Relaxed surfaces of P2SbAs5B8 (Pm)

Miller indices refer to the conventional cell with roughly a = 5.6 Å, b = 6.7 Å, c = 5.8 Å, beta = 90.0°. A slab's termination, or an adsorbate's site, needn't be the most stable one. Unless it was free, the lattice is the bulk crystal's, which may come from another functional.

A (001) slab (10 As, 16 B, 4 P and 2 Sb atoms), relaxed in r2SCAN with the first 16 atoms held:
32
Lattice="5.5697 0 0 0 6.729 0 0 0 23.9857" pbc="T T F"
As 0.004 3.364 10.038
B 3.465 3.364 9.955
P 5.562 0 10.107
B 3.588 0 10.215
B 0.688 1.627 11.011
As 2.791 1.717 11.029
As 2.791 5.012 11.029
B 0.688 5.102 11.011
As 5.558 1.702 12.978
B 3.482 1.838 12.957
B 3.482 4.891 12.957
As 5.558 5.027 12.978
B 0.794 3.364 13.926
P 2.795 3.364 13.925
B 0.538 0 14.032
Sb 2.767 0 13.968
As 0.01 1.709 7.123
As 0.01 5.02 7.123
B 3.689 1.839 7.502
B 3.689 4.89 7.502
Sb 2.726 0 8.077
B 0.782 3.364 8.101
P 2.762 3.364 8.084
B 0.515 0 8.195
B 3.434 3.364 15.817
As 5.533 3.364 15.892
P 5.526 0 15.959
B 3.564 0 16.057
B 0.871 1.631 16.445
B 0.871 5.098 16.445
As 2.764 1.709 16.901
As 2.764 5.02 16.901

A (001) slab (10 As, 16 B, 4 P and 2 Sb atoms), relaxed in r2SCAN with the first 16 atoms held:
32
Lattice="5.5697 0 0 0 6.729 0 0 0 24.1731" pbc="T T F"
B 3.483 1.838 10.141
B 3.483 4.891 10.141
As 5.558 1.702 10.163
As 5.558 5.027 10.163
B 0.794 3.364 11.111
P 2.795 3.364 11.109
B 0.539 0 11.217
Sb 2.767 0 11.153
As 0.004 3.364 13.04
B 3.465 3.364 12.957
P 5.562 0 13.108
B 3.588 0 13.216
B 0.688 1.627 14.012
As 2.791 1.717 14.03
As 2.791 5.012 14.03
B 0.688 5.102 14.012
As 5.567 3.364 7.161
P 5.515 0 7.385
B 3.663 3.364 7.57
B 3.716 0 7.655
B 0.66 1.65 8.176
As 2.745 1.692 8.152
As 2.745 5.037 8.152
B 0.66 5.079 8.176
As 5.518 1.71 16.006
B 3.451 1.784 16.002
B 3.451 4.945 16.002
As 5.518 5.019 16.006
B 0.777 0 16.613
B 0.939 3.364 16.565
P 2.739 3.364 16.828
Sb 2.826 0 17.275

A (011) slab (15 As, 24 B, 6 P and 3 Sb atoms), relaxed in r2SCAN with the first 16 atoms held:
48
Lattice="5.5697 0 0 -0.0004 8.8944 0 0 0 26.7082" pbc="T T F"
Sb 2.767 3.185 11.54
B 0.538 3.226 11.588
As 5.558 1.25 11.904
B 3.482 1.132 11.977
B 0.688 6.286 12.639
As 2.791 6.365 12.595
P 5.562 4.463 13.019
B 3.588 4.534 13.101
B 0.794 0.612 13.709
P 2.795 0.611 13.707
B 3.482 7.717 13.973
As 5.557 7.628 14.079
B 0.688 3.823 14.768
As 2.791 3.768 14.84
B 3.465 1.819 15.105
As 0.004 1.873 15.168
Sb 2.799 8.354 6.8
As 5.545 6.324 7.452
B 0.752 8.172 7.567
B 3.619 6.589 7.842
As 2.745 2.55 8.177
P 5.528 0.646 8.635
B 3.564 0.694 8.623
B 0.857 2.336 8.631
B 0.797 5.713 9.297
P 2.776 5.71 9.294
B 3.475 3.915 9.552
As 5.541 3.842 9.654
As 2.792 8.844 10.408
B 0.698 8.884 10.406
B 3.471 6.914 10.715
As 0.002 6.945 10.777
B 0.539 7.023 15.986
Sb 2.77 7.001 15.955
As 5.561 5.046 16.318
B 3.493 4.924 16.393
B 0.675 1.227 17.041
As 2.771 1.285 17.032
P 5.541 8.311 17.405
B 3.585 8.358 17.531
B 3.647 2.755 18.106
B 0.761 4.401 18.147
P 2.74 4.418 18.184
As 5.547 2.512 18.538
B 0.831 7.352 18.827
B 3.614 5.84 19.122
As 2.74 7.647 19.321
As 5.535 5.71 19.6

A (010) slab (10 As, 16 B, 4 P and 2 Sb atoms), relaxed in r2SCAN with the first 16 atoms held:
32
Lattice="5.5697 0 0 -0.0004 5.8165 0 0 0 26.1105" pbc="T T F"
B 3.482 3.858 10.403
As 2.791 1.931 10.525
As 5.558 3.88 10.54
B 0.688 1.913 10.614
P 5.562 1.008 12.242
B 3.588 1.117 12.242
B 0.538 4.933 12.242
Sb 2.767 4.87 12.242
B 0.688 1.913 13.869
As 5.558 3.88 13.943
As 2.791 1.931 13.958
B 3.482 3.858 14.08
As 0.004 0.94 15.606
B 3.465 0.857 15.606
B 0.794 4.828 15.606
P 2.795 4.826 15.606
As 5.534 3.918 7.14
As 2.751 1.91 7.163
B 0.841 2.184 7.604
B 3.618 3.668 7.632
P 2.765 4.859 8.844
B 3.464 0.875 8.862
As 5.549 0.916 8.899
B 0.784 4.828 8.863
B 3.473 3.879 17.196
B 0.695 1.915 17.31
As 2.765 1.941 17.261
As 5.54 3.85 17.271
B 3.692 0.815 18.617
B 0.743 5.113 18.629
P 5.514 0.993 18.887
Sb 2.796 4.724 19.272

A (021) slab (20 As, 32 B, 8 P and 4 Sb atoms), relaxed in r2SCAN with the first 32 atoms held:
64
Lattice="5.5697 0 0 -0.0007 13.439 0 0 0 24.1737" pbc="T T F"
B 0.794 0.829 10.103
P 2.795 0.827 10.103
B 0.688 4.21 10.052
As 2.791 4.181 10.139
Sb 2.767 7.585 10.125
B 0.688 10.874 10.147
As 2.791 10.935 10.079
B 0.538 7.64 10.156
B 3.482 12.664 10.939
B 3.465 2.426 11.027
As 0.004 2.498 11.069
As 5.558 5.876 11.102
P 5.562 9.277 11.103
As 5.557 12.615 11.068
B 3.482 5.789 11.209
B 3.588 9.371 11.157
As 2.791 2.531 12.992
B 0.794 5.864 13.016
P 2.795 5.862 13.015
B 0.688 9.245 12.965
Sb 2.766 12.62 13.037
B 0.688 2.47 13.06
As 2.791 9.216 13.051
B 0.538 12.675 13.069
B 3.482 4.26 13.851
B 3.465 7.461 13.94
P 5.562 0.873 14.016
As 5.558 4.211 13.981
As 0.004 7.533 13.981
As 5.557 10.911 14.014
B 3.588 0.967 14.07
B 3.482 10.823 14.121
Sb 2.828 2.546 6.934
As 2.754 5.894 7.15
P 2.728 9.261 7.24
As 2.779 12.572 7.171
B 0.931 9.242 7.538
B 0.772 2.612 7.609
B 0.868 5.833 7.626
B 0.886 12.61 7.599
B 3.457 7.633 7.989
As 5.517 7.576 8.09
B 3.439 10.849 8.106
As 5.527 10.9 8.133
B 3.444 0.782 8.238
As 5.516 0.857 8.16
P 5.524 4.241 8.183
B 3.554 4.298 8.197
B 0.664 0.842 15.891
As 2.75 7.61 15.949
As 2.744 0.773 15.998
B 0.516 4.248 16.002
Sb 2.727 4.213 16.038
B 0.67 7.538 15.965
B 0.762 10.895 15.956
P 2.75 10.899 15.985
B 3.666 9.318 16.467
B 3.662 12.493 16.467
B 3.693 2.374 16.646
B 3.736 6.031 16.629
P 5.53 5.932 16.819
As 5.561 12.58 16.901
As 0.016 2.487 17.008
As 5.559 9.24 16.951

A (012) slab (20 As, 32 B, 8 P and 4 Sb atoms), relaxed in r2SCAN with the first 24 atoms held:
64
Lattice="5.5697 0 0 -0.0004 14.6611 0 0 0 24.46" pbc="T T F"
B 3.482 12.197 10.485
As 5.558 12.331 10.451
B 0.538 14.311 10.743
Sb 2.767 14.286 10.685
B 3.465 3.428 11.005
As 0.004 3.461 11.082
B 0.688 5.442 11.285
As 2.791 5.367 11.337
B 3.482 9.395 11.696
As 5.558 9.278 11.771
B 0.794 11.18 11.981
P 2.795 11.18 11.979
P 5.562 0.4 12.479
B 3.588 0.443 12.579
As 2.791 2.342 12.645
B 0.688 2.253 12.664
As 5.558 6.154 13.121
B 3.482 6.02 13.155
B 0.538 8.134 13.413
Sb 2.767 8.109 13.354
B 3.465 11.913 13.675
As 0.004 11.946 13.751
B 0.688 13.926 13.955
As 2.791 13.851 14.007
As 2.729 0.024 7.218
P 5.502 12.738 7.2
B 3.685 12.936 7.522
As 5.54 3.851 7.728
Sb 2.791 5.977 7.729
B 0.834 14.332 7.681
B 3.618 3.982 8.181
B 0.731 5.589 8.391
As 5.561 9.591 8.374
As 2.737 11.526 8.606
B 0.66 11.563 8.624
B 3.652 9.763 8.754
B 3.474 0.904 8.985
As 5.537 0.836 9.089
B 0.791 2.719 9.305
P 2.768 2.7 9.289
B 3.581 6.588 9.843
P 5.545 6.593 9.822
B 0.678 8.429 9.986
As 2.765 8.468 9.981
As 5.541 3.113 14.438
B 3.469 3.182 14.428
B 0.79 5.001 14.658
P 2.771 4.976 14.653
P 5.537 8.923 15.149
B 3.584 8.915 15.266
B 0.681 10.757 15.34
As 2.77 10.793 15.333
B 0.759 1.771 15.693
As 5.514 14.614 15.827
B 3.454 14.509 15.867
B 3.606 6.038 16.011
B 0.834 7.58 16.207
Sb 2.819 2.017 16.298
As 5.535 5.781 16.439
As 2.743 7.701 16.761
B 3.617 11.904 16.779
B 0.918 13.255 16.956
As 5.525 11.512 17.19
P 2.724 13.449 17.371

A (023) slab (35 As, 56 B, 14 P and 7 Sb atoms), relaxed in r2SCAN with the first 48 atoms held:
112
Lattice="5.5697 0 0 -0.0007 23.2988 0 0 0 27.7174" pbc="T T F"
As 2.791 2.451 12.144
As 0.004 12.119 12.142
B 3.465 12.077 12.07
B 0.688 14.109 12.118
B 3.482 18.084 12.073
P 2.794 19.889 12.15
P 5.562 0.503 12.202
B 0.688 2.365 12.172
B 3.482 6.164 12.229
As 5.558 6.293 12.18
B 0.538 8.293 12.243
Sb 2.767 8.262 12.188
As 2.791 14.041 12.178
As 5.557 17.976 12.16
B 0.794 19.89 12.151
B 3.588 0.558 12.295
As 5.558 3.412 13.84
B 3.482 3.519 13.753
B 0.794 5.326 13.831
P 2.795 5.325 13.83
As 2.791 11.186 13.824
B 3.464 20.812 13.75
As 0.004 20.853 13.822
B 0.688 22.844 13.798
P 5.562 9.238 13.881
B 0.688 11.099 13.852
B 3.482 14.898 13.909
As 5.557 15.028 13.859
B 0.538 17.028 13.923
Sb 2.766 16.996 13.868
As 2.79 22.776 13.858
B 3.588 9.292 13.975
B 3.465 6.247 15.43
B 3.482 12.253 15.433
As 5.558 0.463 15.539
Sb 2.767 2.432 15.548
As 0.004 6.289 15.502
As 2.791 8.211 15.538
B 0.688 8.279 15.477
As 5.557 12.146 15.52
B 0.794 14.06 15.511
P 2.794 14.059 15.51
B 0.688 19.834 15.532
As 2.79 19.92 15.503
B 3.482 0.334 15.589
B 0.538 2.463 15.602
P 5.561 17.972 15.561
B 3.588 18.026 15.655
Sb 2.802 5.54 6.809
As 5.558 3.409 7.073
B 3.64 3.622 7.498
B 0.759 5.199 7.539
Sb 2.798 14.24 8.516
As 0.007 0.532 8.743
P 2.764 2.502 8.748
B 0.791 2.459 8.778
B 3.569 6.379 8.85
As 2.747 8.285 8.763
As 5.542 12.117 8.761
P 5.533 6.329 8.857
B 3.688 0.876 9.001
B 0.859 7.988 9.174
B 3.617 12.308 9.195
B 0.748 13.911 9.22
B 3.488 3.37 10.417
B 3.476 9.36 10.375
As 2.755 17.018 10.441
Sb 2.731 22.827 10.416
As 0.011 3.383 10.469
As 2.793 5.318 10.464
B 0.7 5.352 10.476
As 5.541 9.271 10.463
B 0.794 11.176 10.461
P 2.772 11.17 10.454
B 3.558 15.104 10.544
P 5.521 15.066 10.514
As 0.011 20.837 10.457
B 0.516 22.867 10.534
B 0.869 16.71 10.849
B 3.687 20.938 10.858
B 0.878 16.81 16.816
B 3.658 21.159 16.851
B 3.439 15.012 17.142
P 5.54 3.453 17.236
B 0.675 5.3 17.22
As 2.772 5.356 17.219
As 5.564 9.176 17.233
Sb 2.781 11.167 17.246
As 5.536 15.046 17.209
As 5.553 20.832 17.246
B 0.759 22.769 17.209
P 2.742 22.777 17.247
B 3.497 9.042 17.278
B 0.551 11.179 17.268
As 2.771 16.994 17.267
B 3.582 3.469 17.357
B 3.615 0.695 18.441
B 0.829 2.237 18.445
B 0.873 13.821 18.546
B 3.65 6.597 18.553
As 5.536 0.476 18.889
As 5.55 6.275 18.937
B 0.768 8.205 18.908
P 2.746 8.216 18.946
P 5.53 12.171 18.932
As 2.764 14.119 18.912
As 2.74 2.431 18.981
B 3.576 12.218 19.048
B 3.62 9.437 20.137
B 0.851 10.969 20.137
As 5.542 9.216 20.585
As 2.755 11.174 20.679
